Relaxed structures from a DFT study of Cr on Fe's site at the 1/2⟨111⟩ screw dislocation in Fe (Im-3m)

They can include metastable forms and reference structures, such as a clean host or a free molecule. Learned potentials proposed many of the starting structures, and made any amorphous part.

The defect in the dipole's cell (CrFe404, net moment 919.8 μB), relaxed in RPBE with the first 222 atoms held:
405
Lattice="17.6012 -18.291 1.1845 17.6012 18.291 -1.1845 0 0 7.4357" pbc="T T T"
Fe 18.175 15.226 -0.95
Fe 13.5 7.113 -0.365
Fe 24.058 9.144 -0.445
Fe 13.5 11.173 -0.357
Fe 20.51 7.128 -0.298
Fe 16.994 9.142 -0.29
Fe 20.509 11.158 -0.287
Fe 20.508 3.084 -0.184
Fe 16.999 5.085 -0.235
Fe 16.999 13.2 -0.214
Fe 17.034 1.014 -0.053
Fe 20.507 15.203 -0.15
Fe 17.035 17.276 -0.006
Fe 26.432 1.082 0.217
Fe 8.832 3.096 0.226
Fe 26.433 5.116 0.225
Fe 4.082 -1.06 0.307
Fe 10.033 -3.1 0.448
Fe 32.308 -0.995 0.351
Fe 22.871 7.132 0.449
Fe 12.335 9.144 0.402
Fe 12.337 5.082 0.456
Fe 15.829 7.112 0.529
Fe 19.336 9.142 0.537
Fe 15.829 11.173 0.539
Fe 22.871 11.155 0.459
Fe 7.635 1 0.646
Fe 28.854 1.088 0.607
Fe 22.853 3.106 0.568
Fe 19.336 5.101 0.588
Fe 19.335 13.184 0.61
Fe 27.606 -5.108 0.683
Fe 15.845 3.043 0.66
Fe 15.845 15.245 0.694
Fe 6.449 -5.12 0.797
Fe 12.371 0.982 0.752
Fe 19.359 1.037 0.76
Fe 31.115 -3.038 0.999
Fe 6.41 -1.088 1.049
Fe 27.629 -0.999 1.012
Fe 25.244 7.131 1.139
Fe 25.231 3.1 1.208
Fe 11.17 7.123 1.181
Fe 11.17 11.165 1.188
Fe 11.175 3.049 1.299
Fe 14.663 9.142 1.315
Fe 21.691 9.143 1.312
Fe 8.831 -5.116 1.43
Fe 26.432 -3.096 1.431
Fe 8.832 -1.082 1.44
Fe 14.667 5.076 1.375
Fe 21.683 5.117 1.364
Fe 18.164 7.119 1.379
Fe 18.164 11.166 1.39
Fe 14.668 13.21 1.395
Fe 21.682 13.169 1.386
Fe 18.175 3.062 1.495
Fe 18.175 15.226 1.529
Fe 14.706 0.994 1.598
Fe 21.685 1.059 1.555
Fe 29.938 -5.086 1.658
Fe 27.635 3.101 1.712
Fe 5.251 -3.109 1.784
Fe 11.251 -1.086 1.834
Fe 25.239 -0.997 1.869
Fe 1.757 -1.038 1.991
Fe 29.975 -0.982 1.985
Fe 10.005 5.107 1.962
Fe 24.058 9.144 2.033
Fe 24.051 5.118 2.071
Fe 13.5 7.113 2.113
Fe 13.5 11.173 2.122
Fe 16.999 5.085 2.244
Fe 20.51 7.128 2.181
Fe 16.994 9.142 2.188
Fe 20.509 11.158 2.192
Fe 7.643 -7.132 2.333
Fe 10.025 0.998 2.265
Fe 24.014 1.086 2.3
Fe 13.513 3.035 2.261
Fe 20.508 3.084 2.294
Fe 16.999 13.2 2.265
Fe 20.507 15.203 2.328
Fe 7.629 -3.101 2.423
Fe 17.034 1.014 2.425
Fe 28.777 -3.052 2.51
Fe 17.035 17.276 2.473
Fe 26.433 1.082 2.696
Fe 8.832 3.096 2.705
Fe 26.433 5.116 2.704
Fe 4.082 -1.06 2.785
Fe 32.308 -0.995 2.83
Fe 10.033 -3.1 2.927
Fe 12.337 5.082 2.934
Fe 22.871 7.132 2.927
Fe 12.335 9.143 2.881
Fe 22.871 11.155 2.938
Fe 22.853 3.106 3.046
Fe 15.829 7.112 3.008
Fe 19.336 9.142 3.016
Fe 15.829 11.173 3.018
Fe 7.635 1 3.124
Fe 28.854 1.088 3.085
Fe 15.845 3.043 3.138
Fe 19.336 5.101 3.067
Fe 19.335 13.184 3.089
Fe 27.606 -5.108 3.161
Fe 12.371 0.982 3.231
Fe 19.359 1.037 3.239
Fe 15.845 15.245 3.172
Fe 6.449 -5.12 3.276
Fe 31.115 -3.038 3.477
Fe 6.41 -1.088 3.527
Fe 27.629 -1 3.49
Fe 25.244 7.131 3.617
Fe 25.231 3.1 3.686
Fe 11.17 7.123 3.659
Fe 11.17 11.165 3.667
Fe 11.175 3.049 3.777
Fe 21.683 5.117 3.843
Fe 14.663 9.142 3.793
Fe 21.691 9.143 3.791
Fe 8.831 -5.116 3.909
Fe 26.432 -3.096 3.909
Fe 8.831 -1.082 3.919
Fe 14.667 5.076 3.853
Fe 18.164 7.119 3.858
Fe 18.164 11.166 3.868
Fe 14.668 13.21 3.874
Fe 21.682 13.169 3.865
Fe 21.686 1.059 4.034
Fe 18.175 3.062 3.973
Fe 18.175 15.226 4.007
Fe 29.938 -5.086 4.137
Fe 14.706 0.994 4.076
Fe 27.635 3.101 4.191
Fe 5.251 -3.109 4.263
Fe 11.251 -1.086 4.313
Fe 25.239 -0.998 4.348
Fe 10.005 5.107 4.44
Fe 1.757 -1.038 4.47
Fe 29.975 -0.982 4.463
Fe 24.051 5.118 4.549
Fe 24.058 9.144 4.512
Fe 13.5 7.113 4.592
Fe 13.5 11.173 4.6
Fe 10.025 0.998 4.744
Fe 13.513 3.035 4.74
Fe 16.999 5.085 4.722
Fe 20.51 7.128 4.66
Fe 16.994 9.142 4.667
Fe 20.509 11.158 4.67
Fe 16.999 13.2 4.744
Fe 7.643 -7.132 4.812
Fe 24.013 1.085 4.779
Fe 20.508 3.084 4.773
Fe 20.507 15.203 4.807
Fe 7.629 -3.101 4.901
Fe 17.034 1.014 4.904
Fe 28.777 -3.052 4.988
Fe 17.035 17.276 4.952
Fe 26.432 1.082 5.174
Fe 8.832 3.096 5.183
Fe 26.433 5.116 5.183
Fe 4.082 -1.06 5.263
Fe 32.308 -0.995 5.308
Fe 10.033 -3.1 5.405
Fe 12.337 5.082 5.413
Fe 22.871 7.132 5.406
Fe 12.335 9.144 5.36
Fe 22.871 11.155 5.416
Fe 22.853 3.106 5.525
Fe 19.336 5.101 5.546
Fe 15.829 7.112 5.486
Fe 19.336 9.142 5.494
Fe 15.829 11.173 5.496
Fe 27.606 -5.108 5.639
Fe 7.635 1 5.603
Fe 28.854 1.088 5.564
Fe 15.845 3.043 5.617
Fe 19.335 13.184 5.568
Fe 12.371 0.982 5.71
Fe 19.359 1.037 5.717
Fe 15.845 15.244 5.651
Fe 6.449 -5.12 5.755
Fe 31.115 -3.038 5.956
Fe 6.41 -1.088 6.005
Fe 27.629 -1 5.968
Fe 11.17 7.123 6.138
Fe 25.244 7.131 6.096
Fe 11.17 11.165 6.146
Fe 25.231 3.1 6.165
Fe 11.175 3.049 6.256
Fe 14.667 5.076 6.332
Fe 21.683 5.117 6.322
Fe 18.164 7.119 6.337
Fe 14.663 9.142 6.272
Fe 21.691 9.143 6.27
Fe 18.164 11.166 6.347
Fe 21.682 13.169 6.343
Fe 8.831 -5.116 6.387
Fe 26.432 -3.095 6.388
Fe 8.831 -1.082 6.398
Fe 14.668 13.21 6.353
Fe 21.685 1.059 6.513
Fe 18.175 3.062 6.452
Fe 29.938 -5.086 6.615
Fe 14.706 0.994 6.555
Fe 5.251 -3.109 6.742
Fe 27.635 3.101 6.669
Fe 11.251 -1.086 6.792
Fe 25.239 -0.997 6.826
Fe 1.757 -1.038 6.949
Fe 29.975 -0.982 6.942
Fe 10.005 5.107 6.919
Fe 24.051 5.118 7.028
Fe 10.025 0.998 7.223
Fe 13.513 3.035 7.219
Fe 7.643 -7.132 7.291
Fe 24.013 1.086 7.258
Fe 7.629 -3.101 7.38
Fe 28.777 -3.052 7.467
Fe 10.002 9.145 -0.532
Fe 30.013 3.108 -0.129
Fe 5.329 5.084 -0.002
Fe 13.578 -1.057 0.102
Fe 8.833 7.13 0.233
Fe 24.091 -3.047 0.357
Fe 10.018 -7.13 0.517
Fe 24.096 -7.122 0.476
Fe 4.15 3.036 0.656
Fe 15.904 -1.036 0.896
Fe 22.894 -0.98 0.903
Fe 28.814 5.12 0.858
Fe 15.93 -13.183 1.046
Fe 19.42 -3.038 0.995
Fe 7.659 5.108 0.974
Fe 19.439 -11.177 1.114
Fe 15.925 -9.142 1.116
Fe 19.439 -7.106 1.124
Fe 15.929 -5.102 1.068
Fe 12.41 -3.105 1.089
Fe 12.389 -11.156 1.196
Fe 12.389 -7.131 1.206
Fe 22.931 -5.079 1.2
Fe 22.929 -9.143 1.254
Fe 2.957 0.994 1.304
Fe 31.182 1.059 1.35
Fe 8.83 -9.145 1.42
Fe 26.434 -7.129 1.425
Fe 6.488 3.051 1.625
Fe 18.23 -17.277 1.661
Fe 18.23 -1.012 1.709
Fe 14.756 -15.205 1.807
Fe 14.754 -3.082 1.841
Fe 27.62 7.132 1.801
Fe 18.266 -13.202 1.869
Fe 14.753 -11.159 1.942
Cr 18.272 -9.141 1.945
Fe 18.266 -5.082 1.89
Fe 21.753 -3.032 1.872
Fe 10.003 9.145 1.947
Fe 21.766 -11.174 2.012
Fe 14.753 -7.126 1.952
Fe 21.767 -7.111 2.02
Fe 11.204 -9.144 2.1
Fe 11.212 -5.117 2.064
Fe 5.29 0.981 2.149
Fe 33.507 1.037 2.143
Fe 25.266 -9.144 2.19
Fe 25.26 -5.106 2.173
Fe 30.012 3.108 2.35
Fe 20.559 -0.993 2.537
Fe 5.327 5.085 2.476
Fe 17.088 -15.23 2.606
Fe 17.088 -3.057 2.64
Fe 13.578 -1.057 2.58
Fe 13.579 -13.172 2.749
Fe 20.596 -13.209 2.738
Fe 17.099 -11.169 2.746
Fe 8.834 7.13 2.712
Fe 13.575 -9.143 2.82
Fe 20.607 -9.142 2.821
Fe 17.099 -7.114 2.756
Fe 13.578 -5.114 2.77
Fe 20.597 -5.076 2.758
Fe 24.09 -3.047 2.835
Fe 24.098 -11.166 2.947
Fe 10.019 -7.131 2.995
Fe 24.098 -7.121 2.955
Fe 4.15 3.037 3.134
Fe 28.815 5.12 3.337
Fe 19.419 -15.246 3.44
Fe 15.904 -1.035 3.375
Fe 22.894 -0.98 3.381
Fe 15.925 -13.192 3.527
Fe 15.924 -5.093 3.549
Fe 19.42 -3.041 3.473
Fe 7.659 5.108 3.453
Fe 19.438 -11.176 3.594
Fe 15.926 -9.142 3.596
Fe 19.438 -7.108 3.604
Fe 12.409 -3.105 3.567
Fe 12.392 -11.156 3.674
Fe 22.938 -9.143 3.735
Fe 12.392 -7.131 3.684
Fe 22.929 -5.08 3.678
Fe 2.957 0.994 3.782
Fe 31.181 1.058 3.828
Fe 8.83 -9.145 3.898
Fe 26.435 -7.129 3.903
Fe 18.23 -17.276 4.139
Fe 6.488 3.051 4.103
Fe 18.23 -1.013 4.187
Fe 14.753 -15.21 4.287
Fe 18.266 -13.199 4.347
Fe 14.751 -3.077 4.321
Fe 21.753 -3.032 4.35
Fe 27.62 7.132 4.279
Fe 14.756 -11.157 4.419
Fe 18.271 -9.142 4.423
Fe 14.756 -7.128 4.43
Fe 18.266 -5.086 4.368
Fe 10.004 9.145 4.426
Fe 21.763 -11.173 4.489
Fe 21.764 -7.112 4.498
Fe 11.212 -5.118 4.542
Fe 11.204 -9.144 4.578
Fe 5.291 0.98 4.627
Fe 33.507 1.037 4.622
Fe 25.27 -9.144 4.671
Fe 25.26 -5.106 4.652
Fe 30.013 3.108 4.829
Fe 20.559 -0.992 5.015
Fe 5.327 5.085 4.955
Fe 17.088 -15.228 5.085
Fe 17.088 -3.059 5.119
Fe 13.577 -1.056 5.059
Fe 13.581 -13.17 5.227
Fe 20.599 -13.213 5.215
Fe 17.101 -11.165 5.225
Fe 17.101 -7.118 5.235
Fe 13.58 -5.116 5.249
Fe 20.599 -5.072 5.235
Fe 8.834 7.13 5.191
Fe 13.571 -9.143 5.297
Fe 20.603 -9.142 5.3
Fe 24.091 -3.047 5.314
Fe 24.097 -11.165 5.425
Fe 24.097 -7.122 5.433
Fe 10.018 -7.131 5.474
Fe 4.152 3.032 5.612
Fe 28.815 5.12 5.815
Fe 19.42 -15.246 5.918
Fe 15.904 -1.035 5.854
Fe 22.894 -0.979 5.859
Fe 7.659 5.108 5.931
Fe 15.928 -13.187 6.005
Fe 15.927 -5.098 6.026
Fe 12.41 -3.105 6.046
Fe 19.42 -3.041 5.952
Fe 19.436 -11.173 6.071
Fe 15.93 -9.142 6.072
Fe 19.437 -7.111 6.08
Fe 12.392 -11.155 6.153
Fe 22.934 -9.143 6.212
Fe 12.391 -7.132 6.163
Fe 22.929 -5.079 6.156
Fe 2.957 0.993 6.261
Fe 31.182 1.06 6.307
Fe 8.829 -9.145 6.377
Fe 26.435 -7.129 6.382
Fe 18.23 -17.276 6.618
Fe 6.488 3.051 6.582
Fe 18.229 -1.013 6.665
Fe 14.756 -15.205 6.764
Fe 18.265 -13.199 6.828
Fe 18.265 -5.086 6.849
Fe 14.755 -3.082 6.798
Fe 21.755 -3.028 6.827
Fe 27.62 7.132 6.758
Fe 14.757 -11.157 6.9
Fe 18.272 -9.142 6.903
Fe 14.756 -7.128 6.911
Fe 21.764 -11.172 6.97
Fe 21.764 -7.112 6.979
Fe 11.212 -5.117 7.021
Fe 11.198 -9.144 7.056
Fe 25.266 -9.144 7.148
Fe 25.26 -5.106 7.13
Fe 5.291 0.981 7.107
Fe 33.507 1.037 7.1
Fe 20.559 -0.992 7.494
Fe 17.089 -15.227 7.563
Fe 17.088 -3.06 7.597
Fe 13.581 -13.17 7.706
Fe 20.601 -13.217 7.693
Fe 17.1 -11.168 7.701
Fe 17.1 -7.115 7.711
Fe 13.58 -5.116 7.727
Fe 20.602 -5.068 7.713
Fe 13.565 -9.143 7.775
Fe 20.605 -9.142 7.777
Fe 24.096 -11.165 7.904
Fe 19.42 -15.248 8.397

The defect in the perfect supercell (CrFe215, net moment 478.4 μB), relaxed in RPBE with the first 36 atoms held:
216
Lattice="18.6945 0 -0.8262 10.5157 18.2137 0 0 0 7.4357" pbc="T T T"
Fe 7.01 8.095 0
Fe 10.516 10.119 0
Fe 21.031 12.142 0
Fe 17.526 14.166 0
Fe 9.347 8.095 0.826
Fe 5.842 10.119 0.826
Fe 16.358 12.142 0.826
Fe 19.863 14.166 0.826
Fe 8.179 6.071 1.652
Fe 8.179 10.119 1.652
Fe 18.695 12.142 1.652
Fe 18.695 16.19 1.652
Fe 7.01 8.095 2.479
Fe 10.516 10.119 2.479
Fe 21.031 12.142 2.479
Fe 17.526 14.166 2.479
Fe 9.347 8.095 3.305
Fe 5.842 10.119 3.305
Fe 16.358 12.142 3.305
Fe 19.863 14.166 3.305
Fe 8.179 6.071 4.131
Fe 8.179 10.119 4.131
Fe 18.695 12.142 4.131
Fe 18.695 16.19 4.131
Fe 7.01 8.095 4.957
Fe 10.516 10.119 4.957
Fe 21.031 12.142 4.957
Fe 17.526 14.166 4.957
Fe 9.347 8.095 5.783
Fe 5.842 10.119 5.783
Fe 16.358 12.142 5.783
Fe 19.863 14.166 5.783
Fe 8.179 6.071 6.61
Fe 8.179 10.119 6.61
Fe 18.695 12.142 6.61
Fe 18.695 16.19 6.61
Fe 7.011 0 0
Fe 14.02 -0.001 0
Fe 3.503 2.024 0.001
Fe 10.514 2.023 -0.001
Cr 17.526 2.023 -0.001
Fe 7.011 4.048 0
Fe 14.02 4.048 0
Fe 3.509 6.074 -0.001
Fe 10.514 6.072 0
Fe 17.526 6.073 0
Fe 14.02 8.097 0.001
Fe 21.032 8.097 -0.001
Fe 17.526 10.12 0
Fe 7.01 12.141 0
Fe 14.022 12.141 -0.001
Fe 10.516 14.162 -0.001
Fe 24.535 14.164 0.001
Fe 14.024 16.187 -0.001
Fe 21.03 16.189 0
Fe 2.338 -0.001 0.826
Fe 9.347 0 0.826
Fe 5.844 2.024 0.827
Fe 12.855 2.023 0.825
Fe 2.338 4.048 0.826
Fe 9.347 4.048 0.826
Fe 16.356 4.051 0.827
Fe 5.843 6.072 0.826
Fe 12.85 6.074 0.827
Fe 19.862 6.07 0.825
Fe 16.357 8.099 0.827
Fe 12.852 10.12 0.827
Fe 19.863 10.12 0.826
Fe 9.348 12.141 0.826
Fe 23.367 12.141 0.827
Fe 12.854 14.164 0.825
Fe 9.347 16.188 0.826
Fe 16.359 16.189 0.826
Fe 23.365 16.187 0.827
Fe 26.872 18.209 0.827
Fe 4.677 -0.001 1.653
Fe 11.683 -0.001 1.651
Fe 1.172 2.024 1.654
Fe 8.18 2.024 1.652
Fe 15.187 2.023 1.651
Fe 4.677 4.049 1.653
Fe 11.683 4.048 1.651
Fe 18.696 4.051 1.652
Fe 15.185 6.079 1.655
Fe 4.675 8.096 1.652
Fe 11.683 8.096 1.653
Fe 18.695 8.097 1.652
Fe 15.189 10.12 1.653
Fe 22.2 10.119 1.652
Fe 11.684 12.142 1.652
Fe 8.178 14.161 1.653
Fe 15.19 14.165 1.652
Fe 22.198 14.164 1.653
Fe 11.684 16.191 1.651
Fe 25.701 16.182 1.655
Fe 7.012 -0.001 2.478
Fe 14.022 0.001 2.477
Fe 3.514 2.024 2.482
Fe 10.515 2.024 2.477
Fe 17.526 2.024 2.477
Fe 7.011 4.048 2.478
Fe 14.022 4.046 2.477
Fe 3.507 6.072 2.478
Fe 10.515 6.072 2.478
Fe 17.527 6.07 2.477
Fe 14.017 8.101 2.481
Fe 21.032 8.097 2.477
Fe 17.526 10.12 2.479
Fe 7.01 12.14 2.479
Fe 14.021 12.142 2.478
Fe 10.516 14.165 2.478
Fe 24.533 14.159 2.481
Fe 14.022 16.189 2.478
Fe 21.031 16.189 2.479
Fe 10.517 18.211 2.478
Fe 2.336 0 3.303
Fe 9.346 0 3.304
Fe 16.358 -0.001 3.306
Fe 5.849 2.024 3.307
Fe 12.85 2.023 3.302
Fe 2.336 4.047 3.303
Fe 9.346 4.048 3.304
Fe 16.358 4.047 3.307
Fe 5.843 6.072 3.305
Fe 12.851 6.073 3.305
Fe 19.865 6.074 3.302
Fe 16.357 8.097 3.305
Fe 12.852 10.12 3.305
Fe 19.863 10.12 3.304
Fe 9.347 12.141 3.305
Fe 23.367 12.14 3.306
Fe 12.854 14.164 3.303
Fe 9.348 16.191 3.303
Fe 16.359 16.189 3.305
Fe 23.367 16.188 3.305
Fe 4.676 -0.001 4.131
Fe 11.682 -0.001 4.13
Fe 1.169 2.024 4.133
Fe 8.179 2.024 4.131
Fe 15.19 2.023 4.128
Fe 4.676 4.048 4.131
Fe 11.682 4.048 4.13
Fe 18.695 4.048 4.129
Fe 15.188 6.074 4.133
Fe 4.675 8.097 4.13
Fe 11.683 8.096 4.132
Fe 18.695 8.097 4.13
Fe 15.189 10.12 4.131
Fe 22.201 10.121 4.13
Fe 11.685 12.141 4.13
Fe 8.178 14.164 4.131
Fe 15.191 14.165 4.13
Fe 22.198 14.164 4.132
Fe 11.686 16.187 4.128
Fe 25.703 16.186 4.133
Fe 0 0 4.954
Fe 7.012 0 4.958
Fe 14.023 0 4.958
Fe 3.508 2.024 4.959
Fe 10.509 2.024 4.954
Fe 17.526 2.023 4.957
Fe 7.012 4.048 4.958
Fe 14.022 4.047 4.958
Fe 3.507 6.073 4.956
Fe 10.515 6.072 4.957
Fe 17.526 6.07 4.958
Fe 14.02 8.097 4.958
Fe 21.035 8.101 4.955
Fe 17.526 10.12 4.957
Fe 7.01 12.141 4.958
Fe 14.022 12.141 4.956
Fe 10.517 14.164 4.956
Fe 24.536 14.164 4.958
Fe 14.022 16.188 4.956
Fe 21.031 16.189 4.957
Fe 2.336 0.001 5.784
Fe 9.347 -0.001 5.783
Fe 5.843 2.024 5.784
Fe 12.845 2.023 5.78
Fe 2.336 4.047 5.784
Fe 9.347 4.048 5.783
Fe 16.356 4.05 5.783
Fe 5.843 6.072 5.783
Fe 12.851 6.072 5.784
Fe 19.867 6.079 5.78
Fe 16.358 8.096 5.784
Fe 12.852 10.119 5.783
Fe 19.863 10.12 5.783
Fe 9.347 12.141 5.783
Fe 23.368 12.142 5.784
Fe 12.856 14.16 5.78
Fe 9.347 16.191 5.784
Fe 16.359 16.189 5.783
Fe 23.367 16.189 5.784
Fe 26.872 18.21 5.782
Fe 4.675 -0.001 6.61
Fe 11.681 -0.002 6.609
Fe 1.171 2.024 6.61
Fe 8.178 2.024 6.609
Fe 15.186 2.023 6.607
Fe 4.675 4.048 6.61
Fe 11.681 4.049 6.609
Fe 18.696 4.051 6.608
Fe 15.19 6.07 6.61
Fe 4.675 8.097 6.609
Fe 11.683 8.096 6.61
Fe 18.695 8.099 6.609
Fe 15.19 10.119 6.61
Fe 22.201 10.12 6.609
Fe 11.685 12.141 6.609
Fe 8.179 14.164 6.61
Fe 15.191 14.165 6.609
Fe 22.199 14.165 6.61
Fe 11.689 16.182 6.606
Fe 25.706 16.191 6.61
Fe 10.518 18.21 7.434
